Relaxed structures from a DFT study of an adlayer of atomic F on Si-terminated hexagonal MoSi2(10-11)

They can include metastable forms and reference structures, such as a clean host or a free molecule. Learned potentials proposed many of the starting structures, and made any amorphous part.

A slab (F20Mo18Si42), relaxed in rev-vdW-DF2 with the first 27 atoms held:
80
Lattice="10.3614 0 0 -1.1248 10.3002 0 0 0 22.5" pbc="T T F"
Si 4.466 0.665 6
Si 9.451 2.389 6.018
Si 7.545 4.098 6
Si 2.169 5.822 6.018
Si 0.262 7.532 6
Si 5.248 9.255 6.018
Si 1.502 1.751 6.596
Si 4.58 5.184 6.596
Si 7.659 8.617 6.596
Si 7.383 1.099 7.139
Mo 5.476 2.832 7.148
Si 0.1 4.532 7.139
Mo 8.555 6.265 7.148
Si 3.179 7.965 7.139
Mo 1.273 9.699 7.148
Mo 9.818 0.487 7.717
Mo 2.536 3.92 7.717
Mo 5.614 7.354 7.717
Si 3.408 1.566 8.296
Mo 8.417 3.292 8.287
Si 6.487 4.999 8.296
Mo 1.134 6.726 8.287
Si -0.796 8.433 8.296
Mo 4.213 10.159 8.287
Si 0.491 2.657 8.839
Si 3.57 6.09 8.839
Si 6.649 9.524 8.839
Si 1.43 0.359 9.327
Si 4.49 3.799 9.326
Si 7.562 7.236 9.302
Si 6.338 2.107 9.426
Si 9.44 5.534 9.417
Si 2.171 8.986 9.429
Si 8.733 1.442 10.041
Si 1.49 4.869 10.05
Si 4.573 8.309 10.097
Mo 5.479 6 10.443
Mo 2.369 2.555 10.489
Mo 8.535 9.425 10.464
Si 0.084 7.734 10.61
Si 4.298 0.86 10.714
Si 7.37 4.287 10.697
Mo 6.749 0.175 11.105
Mo 9.799 3.605 11.152
Mo 2.498 7.027 11.16
Si 0.334 1.273 11.474
Mo 5.261 3.109 11.61
Si 3.51 4.807 11.56
Mo 8.353 6.526 11.585
Mo 1.081 9.947 11.609
Si 6.542 8.16 11.666
Si 0.357 5.782 12.14
Si 7.669 2.271 12.166
Si 3.466 9.132 12.17
F 2.001 3.079 12.91
F 6.102 4.313 13.445
F 0.129 8.91 13.388
F 3.047 0.801 13.475
Si 0.408 3.159 13.476
F 6.28 8.365 13.495
Si 6.442 10.13 13.523
F 8.077 10.061 13.49
Si 9.367 7.671 13.565
Si 4.188 2.05 13.74
Si 7.367 5.42 13.713
Si 2.969 6.721 13.678
F 3.83 9.297 13.741
F 7.93 2.117 13.793
F 0.183 6.46 13.987
F 4.54 6.699 13.969
F 0.32 1.689 14.13
F 2.598 5.235 14.171
F 8.396 4.472 14.49
F 5.319 1.346 14.616
F 0.491 4.03 14.793
F 2.289 7.634 14.795
F 3.483 2.901 14.887
F 6.77 6.242 14.932
F 8.837 7.994 15.019
F 6.151 10.236 15.069

A slab (F20Mo18Si42), relaxed in rev-vdW-DF2 with the first 27 atoms held:
80
Lattice="10.3614 0 0 -1.1248 10.3002 0 0 0 22.5" pbc="T T F"
Si 4.466 0.665 6
Si 9.451 2.389 6.018
Si 7.545 4.098 6
Si 2.169 5.822 6.018
Si 0.262 7.532 6
Si 5.248 9.255 6.018
Si 1.502 1.751 6.596
Si 4.58 5.184 6.596
Si 7.659 8.617 6.596
Si 7.383 1.099 7.139
Mo 5.476 2.832 7.148
Si 0.1 4.532 7.139
Mo 8.555 6.265 7.148
Si 3.179 7.965 7.139
Mo 1.273 9.699 7.148
Mo 9.818 0.487 7.717
Mo 2.536 3.92 7.717
Mo 5.614 7.354 7.717
Si 3.408 1.566 8.296
Mo 8.417 3.292 8.287
Si 6.487 4.999 8.296
Mo 1.134 6.726 8.287
Si -0.796 8.433 8.296
Mo 4.213 10.159 8.287
Si 0.491 2.657 8.839
Si 3.57 6.09 8.839
Si 6.649 9.524 8.839
Si 1.424 0.352 9.346
Si 4.497 3.811 9.331
Si 6.339 2.099 9.429
Si 9.44 5.555 9.411
Si 7.546 7.25 9.368
Si 2.178 8.981 9.431
Si 8.74 1.429 10.04
Si 1.492 4.861 10.031
Si 4.611 8.308 10.036
Mo 5.444 6.001 10.445
Mo 2.369 2.55 10.489
Mo 8.554 9.438 10.467
Si 0.085 7.772 10.594
Si 4.297 0.878 10.681
Si 7.367 4.331 10.687
Mo 9.795 3.605 11.114
Mo 6.731 0.133 11.174
Mo 2.461 7.013 11.183
Si 0.341 1.281 11.495
Mo 5.261 3.093 11.612
Si 3.494 4.789 11.575
Mo 8.418 6.552 11.637
Mo 1.113 9.94 11.636
Si 6.538 8.136 11.908
Si 7.655 2.323 12.102
Si 0.373 5.815 12.059
Si 3.539 9.146 12.12
F 5.409 6.918 12.524
F 2.038 2.991 12.885
F 9.307 0.201 13.408
Si 0.465 3.401 13.384
F 6.149 4.312 13.431
F 0.182 8.867 13.407
F 2.958 0.781 13.476
Si 7.681 0.057 13.589
Si 4.213 1.936 13.685
F 7.824 2.271 13.75
Si 7.405 5.426 13.735
Si 2.921 7.034 13.658
F 6.462 8.629 13.731
Si 9.328 7.732 13.771
F 3.838 8.612 13.848
F 0.977 4.706 14.215
F 3.87 5.953 14.345
F 5.165 0.938 14.507
F 0.188 2.343 14.535
F 8.447 4.513 14.552
F 3.663 2.883 14.847
F -0.337 6.687 14.756
F 6.701 6.257 14.9
F 1.967 7.452 14.852
F 8.573 8.574 14.894
F 7.452 0.258 15.141

A slab (F20Mo18Si42), relaxed in rev-vdW-DF2 with the first 27 atoms held:
80
Lattice="10.3614 0 0 -1.1248 10.3002 0 0 0 22.5" pbc="T T F"
Si 4.466 0.665 6
Si 9.451 2.389 6.018
Si 7.545 4.098 6
Si 2.169 5.822 6.018
Si 0.262 7.532 6
Si 5.248 9.255 6.018
Si 1.502 1.751 6.596
Si 4.58 5.184 6.596
Si 7.659 8.617 6.596
Si 7.383 1.099 7.139
Mo 5.476 2.832 7.148
Si 0.1 4.532 7.139
Mo 8.555 6.265 7.148
Si 3.179 7.965 7.139
Mo 1.273 9.699 7.148
Mo 9.818 0.487 7.717
Mo 2.536 3.92 7.717
Mo 5.614 7.354 7.717
Si 3.408 1.566 8.296
Mo 8.417 3.292 8.287
Si 6.487 4.999 8.296
Mo 1.134 6.726 8.287
Si -0.796 8.433 8.296
Mo 4.213 10.159 8.287
Si 0.491 2.657 8.839
Si 3.57 6.09 8.839
Si 6.649 9.524 8.839
Si 1.43 0.358 9.328
Si 4.489 3.799 9.326
Si 7.562 7.236 9.302
Si 6.339 2.107 9.426
Si 9.44 5.534 9.417
Si 2.171 8.985 9.429
Si 8.732 1.442 10.042
Si 1.49 4.869 10.05
Si 4.572 8.309 10.097
Mo 5.479 6 10.443
Mo 2.368 2.555 10.489
Mo 8.535 9.425 10.464
Si 0.084 7.733 10.611
Si 4.298 0.86 10.714
Si 7.37 4.287 10.697
Mo 6.749 0.175 11.106
Mo 9.799 3.604 11.152
Mo 2.499 7.027 11.16
Si 0.334 1.272 11.474
Mo 5.261 3.109 11.61
Si 3.511 4.807 11.562
Mo 8.352 6.526 11.585
Mo 1.081 9.946 11.61
Si 6.539 8.159 11.664
Si 0.357 5.78 12.141
Si 7.669 2.27 12.168
Si 3.466 9.131 12.172
F 2 3.077 12.91
F 6.1 4.314 13.445
F 0.13 8.906 13.389
F 3.048 0.801 13.474
Si 0.406 3.156 13.476
F 6.273 8.36 13.492
F 8.074 10.048 13.495
Si 6.439 10.125 13.523
Si 9.367 7.669 13.568
Si 4.188 2.05 13.741
Si 7.366 5.419 13.712
Si 2.964 6.721 13.681
F 3.826 9.297 13.743
F 7.932 2.112 13.794
F 0.184 6.451 13.982
F 4.532 6.696 13.987
F 0.317 1.681 14.122
F 2.586 5.235 14.17
F 8.394 4.47 14.489
F 5.319 1.347 14.616
F 0.486 4.019 14.798
F 2.279 7.636 14.793
F 3.483 2.903 14.887
F 6.771 6.244 14.931
F 8.846 7.985 15.026
F 6.146 10.23 15.069

A slab (F20Mo18Si42), relaxed in rev-vdW-DF2 with the first 27 atoms held:
80
Lattice="10.3614 0 0 -1.1248 10.3002 0 0 0 22.5" pbc="T T F"
Si 4.466 0.665 6
Si 9.451 2.389 6.018
Si 7.545 4.098 6
Si 2.169 5.822 6.018
Si 0.262 7.532 6
Si 5.248 9.255 6.018
Si 1.502 1.751 6.596
Si 4.58 5.184 6.596
Si 7.659 8.617 6.596
Si 7.383 1.099 7.139
Mo 5.476 2.832 7.148
Si 0.1 4.532 7.139
Mo 8.555 6.265 7.148
Si 3.179 7.965 7.139
Mo 1.273 9.699 7.148
Mo 9.818 0.487 7.717
Mo 2.536 3.92 7.717
Mo 5.614 7.354 7.717
Si 3.408 1.566 8.296
Mo 8.417 3.292 8.287
Si 6.487 4.999 8.296
Mo 1.134 6.726 8.287
Si -0.796 8.433 8.296
Mo 4.213 10.159 8.287
Si 0.491 2.657 8.839
Si 3.57 6.09 8.839
Si 6.649 9.524 8.839
Si 1.429 0.385 9.27
Si 4.494 3.788 9.323
Si 7.561 7.213 9.32
Si 6.356 2.092 9.434
Si 9.431 5.514 9.402
Si 2.146 8.967 9.415
Si 8.719 1.475 10.12
Si 1.438 4.914 10.074
Si 4.556 8.292 10.085
Mo 2.371 2.564 10.451
Mo 5.448 5.951 10.511
Si 0.101 7.641 10.539
Mo 8.61 9.378 10.461
Si 4.276 0.816 10.645
Si 7.343 4.199 10.603
Mo 6.756 0.147 11.146
Mo 9.865 3.715 11.221
Mo 2.451 7.084 11.276
Si 3.38 4.789 11.51
Mo 0.978 9.932 11.48
Si 0.324 1.391 11.572
Mo 5.206 3.057 11.594
Mo 8.342 6.494 11.592
Si 6.543 8.2 11.591
Si 3.49 9.229 12.195
Si 0.26 5.956 12.308
F -0.869 9.268 12.461
Si 7.112 1.92 12.877
Si 5.819 5.683 12.946
F 8.433 2.961 12.988
F 10.124 1.185 13.132
F 7.417 5.344 13.296
Si 0.951 3.338 13.414
F 3.978 2.062 13.561
F 2.288 4.323 13.638
F 5.276 4.279 13.64
F 2.299 0.178 13.658
F 3.645 9.747 13.716
Si 2.324 7.064 13.808
Si 8.518 7.949 13.899
F 5.483 6.81 14.021
F 0.705 6.213 14.062
Si 2.501 1.719 14.167
Si 6.933 9.768 14.174
F 6.628 2.022 14.41
F 0.076 3.592 14.736
F 1.92 8.28 14.743
F -0.582 8.525 14.717
F 3.193 6.207 14.83
F 5.698 9.281 15.049
F 8.729 0.59 15.104
F 7.952 6.971 15.059
F 2.698 1.623 15.729

A slab (F20Mo18Si42), relaxed in rev-vdW-DF2 with the first 27 atoms held:
80
Lattice="10.3614 0 0 -1.1248 10.3002 0 0 0 22.5" pbc="T T F"
Si 4.466 0.665 6
Si 9.451 2.389 6.018
Si 7.545 4.098 6
Si 2.169 5.822 6.018
Si 0.262 7.532 6
Si 5.248 9.255 6.018
Si 1.502 1.751 6.596
Si 4.58 5.184 6.596
Si 7.659 8.617 6.596
Si 7.383 1.099 7.139
Mo 5.476 2.832 7.148
Si 0.1 4.532 7.139
Mo 8.555 6.265 7.148
Si 3.179 7.965 7.139
Mo 1.273 9.699 7.148
Mo 9.818 0.487 7.717
Mo 2.536 3.92 7.717
Mo 5.614 7.354 7.717
Si 3.408 1.566 8.296
Mo 8.417 3.292 8.287
Si 6.487 4.999 8.296
Mo 1.134 6.726 8.287
Si -0.796 8.433 8.296
Mo 4.213 10.159 8.287
Si 0.491 2.657 8.839
Si 3.57 6.09 8.839
Si 6.649 9.524 8.839
Si 1.436 0.32 9.294
Si 4.491 3.778 9.318
Si 6.336 2.085 9.378
Si 9.422 5.517 9.381
Si 7.557 7.234 9.357
Si 2.193 8.978 9.386
Si 8.733 1.357 9.985
Si 4.579 8.293 10.018
Si 1.499 4.838 10.056
Si 7.324 4.292 10.517
Si 0.064 7.638 10.54
Si 4.29 0.793 10.601
Mo 2.406 2.49 10.581
Mo 8.524 9.319 10.666
Mo 2.473 7.067 10.959
Mo 9.776 3.553 11.121
Mo 5.406 6.048 11.053
Mo 6.668 0.287 11.217
Si 0.307 1.25 11.42
Mo 5.31 3.063 11.465
Mo 8.349 6.41 11.524
Mo 1.097 9.887 11.508
Si 3.375 4.688 11.669
Si 6.472 8.312 11.867
Si 7.693 2.414 12.013
Si 0.301 5.66 12.114
Si 3.532 9.433 12.356
Si 4.168 7.291 13.03
Si 2.57 2.226 13.055
Si 9.15 8.857 13.135
F 2.503 7.006 13.181
F 0.463 8.635 13.201
F 3.012 4.689 13.283
F 7.807 5.069 13.288
Si 6.166 5.337 13.357
Si -0.303 3.142 13.549
F 8.831 7.278 13.549
F 6.548 8.214 13.534
F 2.09 0.728 13.563
F 5.611 3.812 13.625
F 0.565 5.769 13.703
Si 6.829 0.68 13.773
F 7.598 2.359 13.83
F 9.927 1.571 13.949
F 3.069 9.758 13.897
F 3.762 2.387 14.075
F 1.408 3.069 14.086
F 4.356 7.354 14.618
F 9.017 9.513 14.562
F 7.831 0.012 14.796
F 5.705 1.161 14.78
F 9.54 3.876 14.855
F 6.187 5.834 14.862

A slab (F20Mo18Si42), relaxed in rev-vdW-DF2 with the first 27 atoms held:
80
Lattice="10.3614 0 0 -1.1248 10.3002 0 0 0 22.5" pbc="T T F"
Si 4.466 0.665 6
Si 9.451 2.389 6.018
Si 7.545 4.098 6
Si 2.169 5.822 6.018
Si 0.262 7.532 6
Si 5.248 9.255 6.018
Si 1.502 1.751 6.596
Si 4.58 5.184 6.596
Si 7.659 8.617 6.596
Si 7.383 1.099 7.139
Mo 5.476 2.832 7.148
Si 0.1 4.532 7.139
Mo 8.555 6.265 7.148
Si 3.179 7.965 7.139
Mo 1.273 9.699 7.148
Mo 9.818 0.487 7.717
Mo 2.536 3.92 7.717
Mo 5.614 7.354 7.717
Si 3.408 1.566 8.296
Mo 8.417 3.292 8.287
Si 6.487 4.999 8.296
Mo 1.134 6.726 8.287
Si -0.796 8.433 8.296
Mo 4.213 10.159 8.287
Si 0.491 2.657 8.839
Si 3.57 6.09 8.839
Si 6.649 9.524 8.839
Si 1.421 0.349 9.32
Si 4.492 3.786 9.344
Si 6.361 2.109 9.377
Si 9.418 5.553 9.398
Si 7.543 7.241 9.368
Si 2.172 8.969 9.398
Si 8.75 1.421 10.006
Si 1.479 4.838 10.034
Si 4.607 8.291 10.089
Mo 2.392 2.505 10.541
Si 4.305 0.802 10.563
Si 7.376 4.262 10.552
Mo 5.472 5.948 10.588
Si 0.108 7.695 10.566
Mo 8.529 9.364 10.587
Mo 6.723 0.171 10.985
Mo 9.734 3.604 11.234
Mo 2.479 7.064 11.21
Si 0.31 1.32 11.543
Si 3.415 4.77 11.544
Mo 5.316 3.042 11.587
Mo 8.361 6.529 11.574
Mo 1.082 9.96 11.557
Si 6.398 8.286 12.033
Si 0.351 5.733 12.111
Si 7.647 2.357 12.19
Si 3.469 9.227 12.157
F 7.699 0.813 12.9
Si 2.798 2.26 12.996
Si 5.913 5.581 12.996
Si 8.993 9.099 13.013
F 4.421 2.021 13.345
F 7.547 5.473 13.349
F 0.271 8.973 13.328
F 5.606 4.056 13.581
F 8.801 7.531 13.56
F 2.39 0.812 13.662
Si 9.611 3.4 13.744
Si 2.344 6.884 13.697
F 3.755 9.721 13.679
F 0.702 6.118 13.841
F 7.939 2.905 13.992
F 2.36 3.297 14.126
F 5.474 6.333 14.331
F 8.566 9.959 14.276
F -0.026 2.166 14.462
F 3.073 5.734 14.528
F 2.051 7.995 14.792
Si 5.973 8.714 14.752
F 9.584 4.503 14.892
F 6.058 10.252 15.144
F 7.166 7.984 15.513
F 4.648 8.249 15.498

A slab (F21Mo18Si42), relaxed in rev-vdW-DF2 with the first 27 atoms held:
81
Lattice="10.3614 0 0 -1.1248 10.3002 0 0 0 22.5" pbc="T T F"
Si 4.466 0.665 6
Si 9.451 2.389 6.018
Si 7.545 4.098 6
Si 2.169 5.822 6.018
Si 0.262 7.532 6
Si 5.248 9.255 6.018
Si 1.502 1.751 6.596
Si 4.58 5.184 6.596
Si 7.659 8.617 6.596
Si 7.383 1.099 7.139
Mo 5.476 2.832 7.148
Si 0.1 4.532 7.139
Mo 8.555 6.265 7.148
Si 3.179 7.965 7.139
Mo 1.273 9.699 7.148
Mo 9.818 0.487 7.717
Mo 2.536 3.92 7.717
Mo 5.614 7.354 7.717
Si 3.408 1.566 8.296
Mo 8.417 3.292 8.287
Si 6.487 4.999 8.296
Mo 1.134 6.726 8.287
Si -0.796 8.433 8.296
Mo 4.213 10.159 8.287
Si 0.491 2.657 8.839
Si 3.57 6.09 8.839
Si 6.649 9.524 8.839
Si 1.417 0.35 9.336
Si 4.504 3.802 9.318
Si 6.374 2.132 9.425
Si 9.41 5.534 9.421
Si 7.544 7.24 9.361
Si 2.189 8.962 9.415
Si 8.784 1.428 10.035
Si 1.437 4.885 10.06
Si 4.604 8.315 10.135
Mo 2.372 2.565 10.481
Mo 5.421 5.992 10.479
Mo 8.56 9.435 10.462
Si 4.288 0.899 10.616
Si -0.009 7.701 10.567
Si 7.33 4.31 10.705
Mo 6.77 0.209 11.108
Mo 9.78 3.57 11.089
Mo 2.373 7.064 11.281
Si 3.425 4.74 11.454
Si 0.413 1.241 11.554
Mo 5.262 3.087 11.606
Mo 1.188 9.901 11.621
Mo 8.323 6.508 11.692
Si 6.646 8.271 11.79
Si 7.699 2.316 12.117
Si 0.269 5.747 12.141
Si 3.606 9.334 12.143
F 1.397 8.152 12.877
F 1.953 3.157 13.14
F 4.978 6.631 13.248
Si 0.345 3.43 13.348
F 6.086 4.221 13.415
F 4.204 1.994 13.531
Si 7.388 0.066 13.593
Si 3.409 6.352 13.605
F -0.646 9.223 13.599
F 7.744 2.432 13.745
F 6.353 8.65 13.682
F 3.936 8.909 13.662
F 0.721 5.093 13.827
Si 7.253 5.416 13.812
Si 3.099 0.766 13.855
Si 9.203 7.728 13.956
F 8.895 0.315 14.068
F 3.521 4.849 14.176
F 1.814 1.284 14.646
F 8.432 4.66 14.601
F 6.483 0.421 14.839
F -0.083 2.873 14.751
F 0.053 7.134 14.812
F 2.878 7.086 14.899
F 3.796 0.038 15.081
F 6.468 6.024 15.058
F 8.17 7.974 15.144

A slab (F21Mo18Si42), relaxed in rev-vdW-DF2 with the first 27 atoms held:
81
Lattice="10.3614 0 0 -1.1248 10.3002 0 0 0 22.5" pbc="T T F"
Si 4.466 0.665 6
Si 9.451 2.389 6.018
Si 7.545 4.098 6
Si 2.169 5.822 6.018
Si 0.262 7.532 6
Si 5.248 9.255 6.018
Si 1.502 1.751 6.596
Si 4.58 5.184 6.596
Si 7.659 8.617 6.596
Si 7.383 1.099 7.139
Mo 5.476 2.832 7.148
Si 0.1 4.532 7.139
Mo 8.555 6.265 7.148
Si 3.179 7.965 7.139
Mo 1.273 9.699 7.148
Mo 9.818 0.487 7.717
Mo 2.536 3.92 7.717
Mo 5.614 7.354 7.717
Si 3.408 1.566 8.296
Mo 8.417 3.292 8.287
Si 6.487 4.999 8.296
Mo 1.134 6.726 8.287
Si -0.796 8.433 8.296
Mo 4.213 10.159 8.287
Si 0.491 2.657 8.839
Si 3.57 6.09 8.839
Si 6.649 9.524 8.839
Si 1.425 0.365 9.325
Si 4.494 3.805 9.318
Si 7.568 7.231 9.326
Si 6.348 2.121 9.421
Si 9.444 5.541 9.422
Si 2.164 8.985 9.424
Si 8.753 1.433 10.055
Si 1.478 4.875 10.075
Si 4.567 8.31 10.094
Mo 5.484 6.006 10.448
Mo 2.375 2.557 10.481
Mo 8.532 9.424 10.489
Si 0.094 7.744 10.615
Si 4.285 0.859 10.69
Si 7.365 4.324 10.702
Mo 6.703 0.195 11.067
Mo 9.781 3.609 11.067
Mo 2.519 7.018 11.147
Si 0.358 1.311 11.619
Mo 5.248 3.122 11.603
Si 3.502 4.803 11.567
Mo 8.393 6.542 11.638
Mo 1.077 9.935 11.568
Si 6.542 8.161 11.656
Si 7.647 2.302 12.109
Si 0.362 5.786 12.126
Si 3.455 9.132 12.171
F 1.996 3.209 12.987
F 8.007 10.2 13.151
F 3.042 0.799 13.429
F 0.413 1.489 13.425
Si 0.378 3.321 13.432
F 0.109 8.948 13.389
Si 6.384 10.202 13.447
F 6.139 4.335 13.467
F 6.287 8.457 13.462
Si 4.179 2.036 13.737
F 7.954 2.18 13.726
F 0.728 5.183 13.697
Si 7.413 5.431 13.74
Si 3.105 6.644 13.65
Si 9.3 7.787 13.817
F 3.763 9.295 13.754
F 4.673 6.869 13.866
F 3.103 5.124 14.192
F 5.361 1.329 14.547
F 8.463 4.49 14.502
F 2.306 7.438 14.77
F -0.252 6.939 14.896
F 8.394 8.586 14.855
F 7.385 0.038 15.01
F 3.457 2.759 14.957
F 0.277 3.236 15.009
F 6.838 6.267 14.963

A slab (F21Mo18Si42), relaxed in rev-vdW-DF2 with the first 27 atoms held:
81
Lattice="10.3614 0 0 -1.1248 10.3002 0 0 0 22.5" pbc="T T F"
Si 4.466 0.665 6
Si 9.451 2.389 6.018
Si 7.545 4.098 6
Si 2.169 5.822 6.018
Si 0.262 7.532 6
Si 5.248 9.255 6.018
Si 1.502 1.751 6.596
Si 4.58 5.184 6.596
Si 7.659 8.617 6.596
Si 7.383 1.099 7.139
Mo 5.476 2.832 7.148
Si 0.1 4.532 7.139
Mo 8.555 6.265 7.148
Si 3.179 7.965 7.139
Mo 1.273 9.699 7.148
Mo 9.818 0.487 7.717
Mo 2.536 3.92 7.717
Mo 5.614 7.354 7.717
Si 3.408 1.566 8.296
Mo 8.417 3.292 8.287
Si 6.487 4.999 8.296
Mo 1.134 6.726 8.287
Si -0.796 8.433 8.296
Mo 4.213 10.159 8.287
Si 0.491 2.657 8.839
Si 3.57 6.09 8.839
Si 6.649 9.524 8.839
Si 1.428 0.363 9.337
Si 4.489 3.804 9.324
Si 7.552 7.236 9.29
Si 6.34 2.099 9.432
Si 9.441 5.546 9.408
Si 2.171 8.984 9.436
Si 8.74 1.425 10.047
Si 1.458 4.893 10.107
Si 4.593 8.312 10.114
Mo 2.371 2.564 10.478
Mo 5.48 6 10.451
Mo 8.547 9.402 10.463
Si 4.304 0.868 10.71
Si 7.365 4.292 10.664
Si 0.079 7.766 10.657
Mo 6.761 0.159 11.148
Mo 9.77 3.588 11.087
Mo 2.501 7.037 11.176
Si 0.328 1.29 11.521
Mo 8.356 6.497 11.512
Mo 5.254 3.126 11.611
Si 3.492 4.798 11.568
Mo 1.083 9.988 11.617
Si 6.631 8.201 11.744
Si 7.648 2.306 12.148
Si 0.294 5.886 12.19
Si 3.481 9.16 12.195
F 1.891 3.124 13.057
Si 0.301 3.481 13.379
F 3.035 0.865 13.463
F 6.2 4.434 13.489
F 9.321 0.114 13.582
Si 3.144 6.683 13.607
F 6.623 8.488 13.601
Si 6.573 10.237 13.564
Si 7.512 5.502 13.72
Si 4.198 2.085 13.77
F 7.842 2.237 13.785
F 3.666 9.302 13.801
F 0.298 9.14 13.903
F 0.61 5.075 13.98
F 3.183 5.106 14.004
F 4.667 7.001 13.996
F 8.535 4.518 14.498
F 5.328 1.336 14.606
F 0.079 2.658 14.711
F 2.205 7.266 14.768
F 3.47 2.833 14.977
F 7.012 6.372 14.957
F 7.323 0.036 15.096
Si 0.223 9.183 15.513
F -0.82 10.271 15.937
F -0.27 7.769 15.977
F 1.623 9.575 16.091

A slab (F21Mo18Si42), relaxed in rev-vdW-DF2 with the first 27 atoms held:
81
Lattice="10.3614 0 0 -1.1248 10.3002 0 0 0 22.5" pbc="T T F"
Si 4.466 0.665 6
Si 9.451 2.389 6.018
Si 7.545 4.098 6
Si 2.169 5.822 6.018
Si 0.262 7.532 6
Si 5.248 9.255 6.018
Si 1.502 1.751 6.596
Si 4.58 5.184 6.596
Si 7.659 8.617 6.596
Si 7.383 1.099 7.139
Mo 5.476 2.832 7.148
Si 0.1 4.532 7.139
Mo 8.555 6.265 7.148
Si 3.179 7.965 7.139
Mo 1.273 9.699 7.148
Mo 9.818 0.487 7.717
Mo 2.536 3.92 7.717
Mo 5.614 7.354 7.717
Si 3.408 1.566 8.296
Mo 8.417 3.292 8.287
Si 6.487 4.999 8.296
Mo 1.134 6.726 8.287
Si -0.796 8.433 8.296
Mo 4.213 10.159 8.287
Si 0.491 2.657 8.839
Si 3.57 6.09 8.839
Si 6.649 9.524 8.839
Si 1.425 0.355 9.313
Si 4.511 3.791 9.324
Si 6.361 2.114 9.425
Si 9.426 5.57 9.419
Si 7.539 7.24 9.353
Si 2.18 8.975 9.425
Si 1.442 4.861 10.039
Si 8.76 1.442 10.053
Si 4.601 8.331 10.161
Mo 2.372 2.532 10.488
Mo 5.446 5.992 10.477
Mo 8.558 9.443 10.454
Si 0.069 7.738 10.618
Si 4.31 0.832 10.664
Si 7.336 4.307 10.695
Mo 9.756 3.651 11.034
Mo 6.788 0.206 11.125
Mo 2.465 6.994 11.118
Si 3.44 4.713 11.469
Si 0.34 1.311 11.571
Mo 5.268 3.062 11.609
Mo 1.072 9.952 11.581
Mo 8.36 6.551 11.656
Si 6.648 8.28 11.823
Si 7.692 2.319 12.146
Si 0.363 5.786 12.138
Si 3.338 9.13 12.147
F 1.908 3.152 13.048
F 4.92 6.626 13.141
F 0.043 1.449 13.268
F -0.314 9.263 13.306
Si 0.289 3.366 13.388
F 6.115 4.264 13.421
F 4.292 1.916 13.523
Si 3.306 6.496 13.496
F 4.013 8.999 13.603
Si 7.312 0.009 13.67
F 0.749 5.143 13.73
Si 9.381 7.776 13.735
F 6.327 8.567 13.681
F 7.843 2.414 13.768
Si 7.271 5.484 13.768
Si 3.068 0.805 13.861
F 3.372 4.946 13.995
F 8.754 0.142 14.332
F 0.354 7.305 14.494
F 8.412 4.728 14.602
F 2.061 1.58 14.825
F 6.351 0.439 14.852
F 0.022 3.192 14.932
F 2.977 7.182 14.883
F 6.504 6.202 14.966
F 8.462 8.086 14.99
F 2.496 10.123 14.985

A slab (F23Mo18Si42), relaxed in rev-vdW-DF2 with the first 27 atoms held:
83
Lattice="10.3614 0 0 -1.1248 10.3002 0 0 0 22.5" pbc="T T F"
Si 4.466 0.665 6
Si 9.451 2.389 6.018
Si 7.545 4.098 6
Si 2.169 5.822 6.018
Si 0.262 7.532 6
Si 5.248 9.255 6.018
Si 1.502 1.751 6.596
Si 4.58 5.184 6.596
Si 7.659 8.617 6.596
Si 7.383 1.099 7.139
Mo 5.476 2.832 7.148
Si 0.1 4.532 7.139
Mo 8.555 6.265 7.148
Si 3.179 7.965 7.139
Mo 1.273 9.699 7.148
Mo 9.818 0.487 7.717
Mo 2.536 3.92 7.717
Mo 5.614 7.354 7.717
Si 3.408 1.566 8.296
Mo 8.417 3.292 8.287
Si 6.487 4.999 8.296
Mo 1.134 6.726 8.287
Si -0.796 8.433 8.296
Mo 4.213 10.159 8.287
Si 0.491 2.657 8.839
Si 3.57 6.09 8.839
Si 6.649 9.524 8.839
Si 1.43 0.383 9.279
Si 4.475 3.815 9.289
Si 7.567 7.242 9.28
Si 6.35 2.091 9.425
Si 9.438 5.485 9.408
Si 2.142 8.94 9.421
Si 8.684 1.496 10.128
Si 1.447 4.93 10.16
Si 4.5 8.364 10.158
Mo 2.377 2.577 10.454
Mo 5.462 5.997 10.454
Mo 8.575 9.398 10.467
Si 4.237 0.783 10.621
Si 0.085 7.574 10.554
Si 7.314 4.215 10.678
Mo 6.741 0.237 11.259
Mo 9.842 3.752 11.277
Mo 2.571 7.048 11.313
Si 0.279 1.406 11.549
Mo 5.216 2.999 11.478
Mo 8.251 6.489 11.534
Mo 0.932 9.908 11.494
Si 3.501 4.737 11.594
Si 6.519 8.206 11.56
F -0.903 9.2 12.459
Si 2.885 8.975 12.807
Si 6.987 2.347 12.938
Si -0.289 5.658 12.912
F 4.269 9.921 12.909
F 1.112 6.575 13.011
F 10.048 1.165 13.082
F 8.446 3.103 13.142
F 4.01 1.802 13.601
Si 0.963 3.333 13.602
F 1.997 0.274 13.651
Si 3.886 6.527 13.694
F 5.11 7.639 13.79
Si 8.487 7.64 13.829
F 2.003 4.515 14.076
F 7.625 9.178 14.102
Si 2.523 1.716 14.235
Si 7.723 0.272 14.264
F 6.535 4.603 14.405
F 2.611 9.12 14.381
F 6.592 2.082 14.542
F -0.516 5.465 14.503
F -0.585 8.097 14.657
F 0.058 3.073 14.903
F 2.899 6.778 14.944
F 7.573 6.911 14.917
Si 5.107 5.006 15.004
F 5.484 9.88 15.15
F 8.724 0.984 15.268
F 4.353 3.662 15.415
F 2.665 1.469 15.783
F 5.373 5.784 16.358
